Relaxed structures: amorphous Sb31Si6Se57Te6

A learned potential made each cell by melting and quenching, and DFT then relaxed it at 0 K.

A cell of the glass, with its volume free (Sb30Se56Si6Te6), relaxed in r2SCAN+rVV10:
98
Lattice="14.4413 0 0 0 14.4413 0 0 0 14.4413" pbc="T T T"
Sb 0.806 3.619 0.021
Se 2.737 6.563 0.204
Te 5.325 12.477 0.422
Se 13.557 1.723 0.545
Sb 7.768 5.56 0.553
Se 10.267 0.928 0.779
Se 10.418 11.215 0.985
Te 3.254 1.817 1.13
Sb 10.635 3.503 1.32
Sb 7.783 0.564 1.456
Sb 7.459 9.232 1.547
Sb 3.706 8.475 1.701
Sb 11.489 8.965 1.778
Se 0.608 10.334 2.184
Te 2.171 12.423 2.289
Se 9.361 7.636 2.406
Se 8.314 3.81 2.532
Se 13.876 6.673 2.481
Se 5.909 7.302 2.524
Sb 3.793 4.021 2.677
Te 0.836 4.519 2.819
Se 12.921 13.23 2.9
Sb 0.118 0.835 2.996
Se 8.334 13.046 3.153
Se 4.983 0.182 3.672
Se 5.312 10.942 3.967
Sb 10.927 0.304 4.168
Se 3.069 7.863 4.16
Se 12.698 2.291 4.299
Sb 0.644 8.81 4.34
Si 6.354 13.004 4.282
Se 11.648 10.344 4.596
Se 3.041 2.869 4.892
Sb 2.872 12.904 5.049
Te 8.591 1.962 5.53
Sb 13.333 12.283 5.558
Sb 10.666 3.899 5.679
Se 0.788 14.374 5.762
Se 10.851 7.642 5.941
Se 1.319 10.859 5.896
Sb 2.756 5.222 6.14
Se 13.751 5.184 6.081
Si 6.007 10.666 6.128
Se 7.472 8.959 6.17
Se 5.317 5.591 6.522
Se 6.848 12.764 6.52
Se 11.364 13.718 6.515
Te 9.082 6.068 7.021
Sb 10.543 10.053 7
Se 4.388 10.082 7.587
Sb 13.518 7.197 7.825
Se 12.982 10.566 7.811
Se 5.563 1.72 7.851
Se 11.304 2.848 7.95
Sb 13.846 3.372 7.968
Se 1.688 7.703 8.065
Sb 8.058 2.102 8.41
Se 2.609 3.93 8.46
Sb 6.205 8.411 8.49
Sb 5.209 4.118 8.718
Se 2.407 0.269 9.192
Se 8.804 14.214 9.186
Se 10.996 8.135 9.731
Se 13.07 13.712 9.69
Se 13.609 5.337 9.751
Sb 10.063 5.737 9.763
Se 7.486 10.22 9.902
Se 1.709 11.237 9.868
Sb 1.87 6.355 10.272
Sb 13.101 11.331 10.665
Se 5.076 12.773 10.716
Si 2.864 13.059 10.694
Se 4.002 8.178 10.837
Se 7.802 6.392 10.854
Si 2.137 1.361 11.181
Se 0.165 2.5 11.284
Se 11.197 2.237 11.427
Se 7.51 2.594 11.396
Si 2.274 9.546 11.356
Se 0.374 8.292 11.47
Sb 8.885 8.741 11.539
Se 3.659 3.017 11.6
Se 10.499 11.473 11.632
Sb 9.155 0.612 11.652
Sb 13.042 0.473 12.001
Sb 5.254 10.836 12.541
Se 2.06 14.034 12.636
Sb 5.538 2.119 13.244
Se 2.742 10.564 13.325
Se 13.62 11.7 13.38
Se 13.553 5.434 13.515
Si 11.571 10.757 13.504
Se 9.696 4.567 13.572
Se 11.654 8.442 13.612
Se 6.909 8.237 13.66
Se 5.544 4.597 13.948
Se 7.562 13.331 13.883
Sb 0.27 7.556 14.41

A cell of the glass, with its volume free (Sb32Se58Si6Te6), relaxed in r2SCAN+rVV10:
102
Lattice="14.6445 0 0 0 14.6445 0 0 0 14.6445" pbc="T T T"
Sb 10.757 1.844 0.01
Se 5.187 1.666 0.727
Sb 14.021 3.412 0.966
Se 12.851 1.088 1.314
Se 10.887 5.801 1.376
Sb 2.687 13.695 1.565
Se 1.789 2.62 1.665
Sb 12.968 7.496 1.677
Se 0.237 9.985 1.654
Sb 8.42 11.84 1.659
Se 9.283 2.417 2.061
Si 4.251 6.223 2.084
Sb 6.511 3.501 2.153
Se 3.789 11.429 2.249
Se 5.915 7.802 2.3
Se 6.859 13.86 2.366
Se 2.251 7.262 2.513
Se 11.325 9.253 2.645
Sb 12.99 11.361 2.769
Se 0.482 13.662 2.987
Se 10.683 13.395 3.364
Se 4.464 4.577 3.6
Sb 9.75 5.144 3.581
Se 7.832 10.435 3.768
Sb 1.285 5.326 3.985
Sb 8.801 0.636 4.081
Sb 5.237 12.534 4.097
Se 3.792 0.146 4.176
Se 13.532 6.393 4.267
Se 6.73 2.256 4.423
Te 11.994 3.804 4.739
Se 9.42 7.415 4.928
Sb 9.696 11.757 5.147
Se 0.281 1.673 5.231
Se 13.631 11.204 5.302
Sb 1.541 14.022 5.326
Sb 0.557 9.074 5.395
Se 10.483 1.917 5.727
Sb 4.262 7.815 5.915
Te 2.932 10.387 6.111
Se 8.154 13.592 6.113
Se 2.111 6.38 6.273
Sb 11.779 8.504 6.474
Se 3.264 2.211 7.004
Sb 9.169 5.756 7.022
Se 5.836 5.088 7.072
Sb 0.8 2.728 7.555
Te 6.708 1.344 7.724
Se 14.15 8.932 7.826
Se 11.553 6.345 7.897
Se 10.485 10.17 8.067
Se 4.674 12.69 8.262
Se 8.049 7.695 8.401
Se 4.415 8.153 8.487
Sb 9.904 1.588 8.684
Si 6.078 6.589 8.712
Se 11.721 13.725 8.714
Sb 4.815 3.099 8.894
Se 0.667 0.568 8.998
Sb 0.53 6.595 9.17
Sb 6.388 11.017 9.233
Se 12.245 2.654 9.394
Se 8.735 3.946 9.389
Si 5.84 14.314 9.387
Si 13.143 0.576 9.687
Sb 11.314 9.07 10.294
Se 7.545 13.094 10.334
Se 1.276 8.613 10.637
Se 13.139 10.892 10.739
Te 1.897 11.943 10.733
Se 4.614 0.966 10.769
Te 2.231 4.56 10.784
Se 13.241 5.868 10.824
Se 5.937 5.782 10.904
Se 9.78 1.145 11.342
Sb 11.449 12.787 11.315
Se 5.284 9.861 11.36
Te 8.249 6.787 11.614
Se 9.412 10.173 11.703
Sb 9.736 3.963 11.757
Se 13.341 14.508 11.861
Si 0.18 5.01 12.202
Si 3.647 11.117 12.333
Sb 2.793 7.395 12.35
Sb 2.139 14.159 12.411
Sb 7.578 0.78 12.803
Se 14.037 3.039 13.033
Se 7.669 3.33 13.273
Se 4.376 13.039 13.32
Se 12.356 8.249 13.544
Sb 14.225 10.488 13.679
Se 0.844 6.387 13.892
Se 2.824 9.648 13.907
Se 8.21 6.94 14.161
Sb 10.376 9.796 14.164
Se 12.043 11.914 14.25
Sb 3.302 3.088 14.264
Se 9.465 14.247 14.344
Sb 6.02 8.432 14.407
Se 6.843 10.879 14.428
Se 0.747 13.08 14.392
Se 4.53 5.431 14.588

A cell of the glass, with its volume free (Sb30Se56Si6Te6), relaxed in r2SCAN+rVV10:
98
Lattice="14.496 0 0 0 14.496 0 0 0 14.496" pbc="T T T"
Sb 11.987 5.029 0.054
Se 6.615 8.114 0.163
Se 13.562 7.018 0.701
Se 6.477 4.28 0.808
Se 10.751 9.263 0.809
Se 2.975 5.646 0.881
Se 1.843 9.027 1.049
Se 13.051 0.405 1.066
Se 9.732 5.752 1.151
Sb 12.904 12.278 1.318
Sb 4.293 1.244 1.443
Se 1.77 2.007 1.657
Sb 8.448 9.795 1.833
Se 7.615 0.683 1.958
Se 0.877 12.596 2.178
Se 12.446 3.833 2.344
Sb 6.696 12.776 2.326
Si 2.495 4.008 2.448
Sb 5.79 7.369 2.579
Sb 11.975 7.746 2.576
Sb 10 3.172 2.922
Se 4.96 9.85 3.057
Se 9.912 11.856 3.071
Sb 1.362 10.272 3.279
Te 4.099 13.566 3.255
Se 0.881 5.051 3.642
Se 8.158 7.913 3.645
Se 13.29 9.704 3.72
Se 4.279 3.738 3.878
Se 10.914 1.079 4.45
Se 6.745 12.972 4.895
Se 9.884 4.744 5.027
Se 0.057 0.43 5.265
Sb 12.899 2.446 5.433
Sb 6.082 9.768 5.43
Te 9.285 12.237 5.441
Sb 12.981 12.845 5.372
Sb 2.63 5.061 5.597
Se 1.255 7.836 5.808
Se 8.382 3.184 6.028
Se 4.991 7.466 6.012
Sb 3.23 1.269 6.135
Se 9.992 9.859 6.117
Se 4.137 11.23 6.577
Se 0.343 11.444 6.609
Sb 6.173 4.36 6.75
Sb 13.77 9.052 6.968
Se 1.679 3.117 7.088
Sb 10.086 0.476 7.661
Te 5.598 1.808 7.737
Sb 3.112 8.504 7.69
Se 11.931 13.107 7.74
Se 2.759 14.007 7.978
Te 11.921 2.542 8.137
Se 7.31 12.317 8.18
Se 10.332 7.166 8.357
Se 13.85 5.351 8.624
Sb 9.104 9.525 8.616
Si 5.312 11.199 8.555
Sb 0.35 0.165 8.739
Se 3.039 6.164 8.926
Se 6.822 5.42 9.088
Se 5.677 9.077 9.266
Se 0.501 8.883 9.387
Sb 8.54 3.434 9.688
Si 0.925 6.625 9.677
Se 11.019 10.847 9.776
Se 9.548 0.284 10.231
Se 4.17 12.169 10.274
Se 0.339 12.598 10.346
Sb 7.098 13.699 10.43
Si 10.293 6.926 10.616
Te 1.406 1.997 10.674
Sb 4.857 3.904 10.769
Sb 13.826 3.964 10.862
Se 10.193 4.75 11.292
Se 8.514 8.193 11.408
Se 6.991 2.703 11.643
Se 0.872 5.892 11.837
Se 12.03 7.732 11.818
Sb 5.168 10.232 11.808
Se 12.497 0.754 11.922
Se 7.666 11.824 12.049
Se 2.688 9.097 12.115
Sb 10.469 9.896 12.117
Se 5.047 6.065 12.329
Sb 0.143 13.907 12.559
Se 3.685 2.842 13.058
Se 13.288 11.635 13.305
Te 4.289 14.2 13.506
Sb 7.808 5.895 13.715
Sb 1.98 10.909 13.789
Sb 8.153 0.342 13.924
Si 11.48 0.48 13.926
Se 10.012 2.227 14.002
Se 10.137 13.125 14.012
Si 4.566 4.654 14.083
Se 4.532 11.753 14.286

A cell of the glass, with its volume free (Sb32Se58Si6Te6), relaxed in r2SCAN+rVV10:
102
Lattice="14.7596 0 0 0 14.7596 0 0 0 14.7596" pbc="T T T"
Sb 3.031 6.104 0.325
Se 1.06 7.923 0.318
Sb 7.384 9.949 0.321
Sb 7.796 4.722 0.357
Se 5.114 8.631 0.391
Se 7.173 1.047 0.487
Se 1.344 4.071 0.549
Se 2.532 12.804 0.561
Se 5.376 4.356 1.31
Se 8.593 6.972 1.327
Se 12.132 8.34 1.376
Te 13.385 12.494 1.502
Se 13.046 3.09 1.682
Sb 7.107 13.389 1.684
Se 9.72 12.779 2.022
Sb 1.494 14.658 2.03
Sb 11.059 6.136 2.219
Sb 11.519 1.15 2.511
Sb 0.922 8.144 2.922
Se 7.094 10.561 2.902
Se 3.865 0.482 3.022
Sb 5.17 8.595 3.005
Se 9.504 2.708 3.137
Te 2.982 6.269 3.149
Se 3.057 10.211 3.112
Sb 10.527 9.74 3.587
Si 13.855 3.831 3.679
Se 13.703 6.109 3.725
Se 1.153 2.977 4.131
Se 6.819 5.402 4.328
Se 1.13 13.318 4.331
Se 12.923 10.156 4.483
Se 6.802 0.637 4.737
Se 10.498 7.173 4.689
Si 3.191 14.172 4.928
Si 8.847 1.598 5.027
Se 12.489 3.204 5.411
Te 7.973 7.341 5.401
Se 10.221 14.585 5.491
Sb 2.797 10.453 5.727
Se 4.652 12.61 5.709
Se 9.59 10.479 6.003
Sb 7.899 13.322 5.99
Sb 0.254 1.504 6.13
Se 1.042 8.162 6.078
Se 3.23 5.074 6.202
Sb 6.272 3.698 6.302
Se 4.601 8.722 6.552
Se 2.827 0.881 6.701
Se 8.721 3.003 6.815
Sb 12.023 10.896 6.816
Si 2.873 7.21 6.942
Sb 13.556 5.14 6.958
Se 11.15 5.128 7.96
Se 0.333 3.25 8.125
Sb 1.667 12.996 8.051
Se 12.651 8.777 8.257
Se 6.222 5.25 8.394
Sb 10.317 7.675 8.425
Se 8.011 14.04 8.516
Sb 3.681 4.482 8.699
Sb 10.662 13.964 8.671
Se 14.118 14.052 8.671
Se 11.171 1.758 8.963
Se 2.613 6.801 9.19
Se 5.766 11.375 9.168
Se 9.584 10.508 9.35
Se 1.306 10.596 9.283
Se 13.906 6.156 9.96
Se 2.832 13.76 10.231
Sb 0.251 1.224 10.343
Sb 4.759 9.393 10.505
Sb 11.807 4.965 10.844
Se 12.54 1.819 10.91
Sb 8.156 3.938 10.943
Se 10.101 7.08 10.946
Sb 7.704 11.541 10.887
Sb 11.601 10.997 10.972
Te 6.58 1.612 11.053
Si 1.786 11.876 11.097
Se 10.781 13.508 11.225
Se 1.8 3.954 11.585
Se 6.969 9.211 11.907
Te 4.247 4.964 12.072
Se 14.647 12.547 12.206
Sb 0.011 6.6 12.465
Se 13.395 8.891 12.574
Se 7.035 5.672 12.703
Te 3.361 10.714 12.656
Se 9.705 2.962 12.808
Sb 8.531 0.638 13.063
Se 10.209 10.385 13.118
Se 14.644 1.332 13.177
Se 12.835 5.21 13.4
Si 1.613 2.723 13.498
Sb 11.226 7.939 13.576
Sb 5.369 2.862 13.717
Se 3.361 1.273 13.853
Se 6.581 12.284 14.179
Sb 0.555 11.341 14.453
Sb 11.173 13.056 14.626
Se 11.233 0.914 14.709

A cell of the glass, with its volume free (Sb30Se56Si6Te6), relaxed in r2SCAN+rVV10:
98
Lattice="14.4418 0 0 0 14.4418 0 0 0 14.4418" pbc="T T T"
Se 7.031 0.418 0.094
Se 0.326 2.687 0.145
Se 9.507 4.577 0.06
Si 7.717 12.703 0.062
Se 5.82 4.055 0.247
Se 7.271 7.811 0.217
Te 1.755 5.27 0.583
Sb 5.397 10.496 0.734
Se 11.55 1.193 0.957
Sb 9.704 7.059 0.968
Se 3.761 12.54 1.002
Te 3.081 7.702 1.183
Se 3.454 1.699 1.317
Sb 0.781 11.058 1.298
Se 13.149 7.442 1.751
Se 0.416 13.615 1.785
Sb 5.87 6.536 2.015
Sb 5.305 14.357 2.049
Se 7.27 11.7 2.095
Sb 11.707 13.366 2.238
Se 10.392 9.893 2.649
Se 12.672 4.13 3.231
Si 12.39 9.004 3.275
Sb 1.821 3.892 3.539
Sb 8.992 3.101 3.592
Se 9.425 13.792 3.583
Se 8.036 5.508 3.702
Si 13.319 6.221 3.701
Se 13.947 10.642 3.656
Se 4.412 4.417 3.797
Se 5.901 8.68 3.76
Se 12.911 0.065 4.301
Se 6.992 1.626 4.443
Sb 2.951 11.327 4.369
Se 0.996 6.226 4.56
Se 3.431 1.24 5.03
Sb 4.075 7.303 4.969
Sb 9.295 10.788 4.955
Se 12.09 7.584 5.083
Se 5.144 12.406 5.194
Sb 12.704 2.787 5.627
Se 1.436 12.837 5.783
Sb 10.808 14.053 5.786
Sb 5.316 2.951 5.931
Se 1.7 2.674 5.968
Se 10.059 3.044 6.035
Se 11.525 11.481 6.078
Se 8.893 8.486 6.205
Se 3.164 9.491 6.33
Te 7.751 5.278 6.699
Sb 0.664 8.65 6.754
Sb 3.66 13.74 6.978
Se 13.874 4.392 7.413
Te 5.356 6.59 7.424
Sb 6.807 9.524 7.454
Se 8.038 11.984 7.571
Se 5.921 0.539 8.002
Se 13.31 0.824 8.014
Se 1.544 6.876 8.438
Se 2.37 1.146 8.65
Sb 10.353 9.502 8.797
Se 0.433 10.281 8.829
Se 3.788 11.946 8.891
Si 13.352 2.862 9.064
Se 8.248 5.341 9.27
Sb 7.673 2.854 9.533
Se 9.916 0.116 9.579
Si 4.462 1.358 9.587
Sb 12.133 13.235 9.666
Te 12.228 7.637 9.796
Si 1.761 8.686 9.802
Se 5.108 3.497 9.926
Te 7.846 8.866 9.999
Se 11.402 3.353 10.055
Se 3.924 9.238 10.055
Sb 8.371 12.468 10.097
Sb 2.25 13.375 10.469
Se 0.471 2.881 10.75
Se 10.533 11.185 10.9
Se 4.254 0.212 11.573
Sb 10.83 6.118 11.715
Se 4.187 6.289 11.827
Se 8.237 2.573 12.022
Se 0.949 8.166 11.952
Sb 14.082 10.699 12.09
Se 13.001 13.824 12.095
Sb 12.915 2.973 12.418
Sb 3.493 8.618 12.804
Se 1.93 11.644 12.793
Sb 7.518 4.941 12.894
Se 13.004 5.491 12.982
Se 6.554 11.403 13.017
Sb 10.695 0.318 13.153
Sb 3.632 4.144 13.215
Se 10.458 8.247 13.211
Se 9.947 12.407 14.136
Sb 1.664 0.49 14.283
Se 13.06 10.474 14.437

A cell of the glass, with its volume free (Sb32Se58Si6Te6), relaxed in r2SCAN+rVV10:
102
Lattice="14.6116 0 0 0 14.6116 0 0 0 14.6116" pbc="T T T"
Sb 3.02 0.1 0.012
Se 11.123 10.102 0.247
Se 4.029 11.787 0.332
Se 9.483 1.615 0.444
Se 2.513 2.686 0.491
Si 12.84 6.229 0.469
Sb 13.291 11.591 0.748
Se 2.134 8.836 0.809
Se 0.353 5.529 1.043
Sb 8.974 4.015 1.406
Te 13.32 2.452 1.477
Se 1.113 13.595 1.563
Se 9.305 12.853 1.83
Sb 7.262 14.61 1.95
Sb 11.144 0.356 2.126
Se 11.34 6.635 2.135
Se 4.268 0.439 2.585
Sb 6.389 6.392 2.718
Se 8.671 9.28 2.665
Sb 3.851 12.537 2.84
Sb 0.784 1.164 3.001
Se 7.023 3.299 3.028
Sb 11.262 9.321 3.037
Se 5.361 8.829 3.194
Se 6.486 12.278 3.278
Se 4.08 5.398 3.411
Te 14.107 8.745 3.512
Se 10.776 3.454 3.617
Se 11.709 11.932 3.586
Se 0.665 4.977 4.296
Se 8.865 0.366 4.404
Sb 3.363 7.675 4.421
Se 13.565 0.021 4.532
Sb 14.126 11.993 4.519
Sb 13.047 6.333 4.727
Sb 8.735 2.923 5.006
Se 7.711 6.228 4.994
Sb 8.161 8.855 5.189
Se 2.656 2.434 5.607
Se 10.751 8.601 5.565
Sb 6.494 13.383 5.727
Se 5.169 11.18 6.309
Se 1.962 13.516 6.476
Te 12.945 3.071 6.635
Sb 5.394 4.939 6.723
Sb 10.478 13.996 6.714
Sb 0.935 4.175 6.807
Se 4.467 7.398 6.806
Se 13.225 11.573 6.878
Se 8.51 12.282 6.896
Se 14.369 7.09 7.025
Se 1.897 10.035 7.046
Si 2.682 0.971 7.326
Sb 14.237 13.773 7.973
Se 4.806 0.611 8.126
Se 9.525 1.449 8.138
Sb 3.484 11.8 8.174
Se 7.423 5.103 8.341
Se 8.21 8.96 8.543
Sb 1.933 8.063 8.725
Se 11.153 6.834 8.91
Sb 10.687 9.491 8.877
Se 1.339 1.599 8.986
Se 3.946 4.404 8.997
Si 13.407 6.931 9.122
Sb 12.031 3.606 9.233
Te 11.235 12.822 9.283
Te 4.381 9.283 9.899
Se 0.643 12.353 9.901
Si 5.992 4.424 9.978
Se 14.066 5.01 10.155
Se 14.319 8.723 10.168
Sb 9.32 0.027 10.307
Sb 4.031 1.509 10.472
Se 6.954 11.816 10.49
Se 12.939 1.563 10.611
Se 6.543 2.413 10.919
Sb 7.768 9.416 11.204
Se 9.126 4.43 11.45
Se 10.338 9.77 11.495
Se 5.851 6.094 11.578
Se 3.819 13.673 11.598
Sb 13.85 13.312 11.849
Se 10.988 1.3 11.893
Se 3.578 10.228 12.129
Sb 10.675 6.388 12.223
Se 1.076 0.553 12.64
Se 2.381 6.559 12.66
Sb 5.795 12.294 12.775
Si 7.569 5.323 12.883
Se 0.071 11.275 13.147
Te 7.256 14.514 13.546
Sb 0.324 2.85 13.737
Se 13.46 7.984 13.719
Se 8.675 7.102 13.809
Sb 4.062 8.198 13.798
Se 11.756 4.607 13.905
Sb 9.527 12.207 13.919
Se 7.433 10.514 13.998
Si 0.949 7.26 14.282
Se 6.69 3.95 14.415
Se 12.22 13.785 14.516
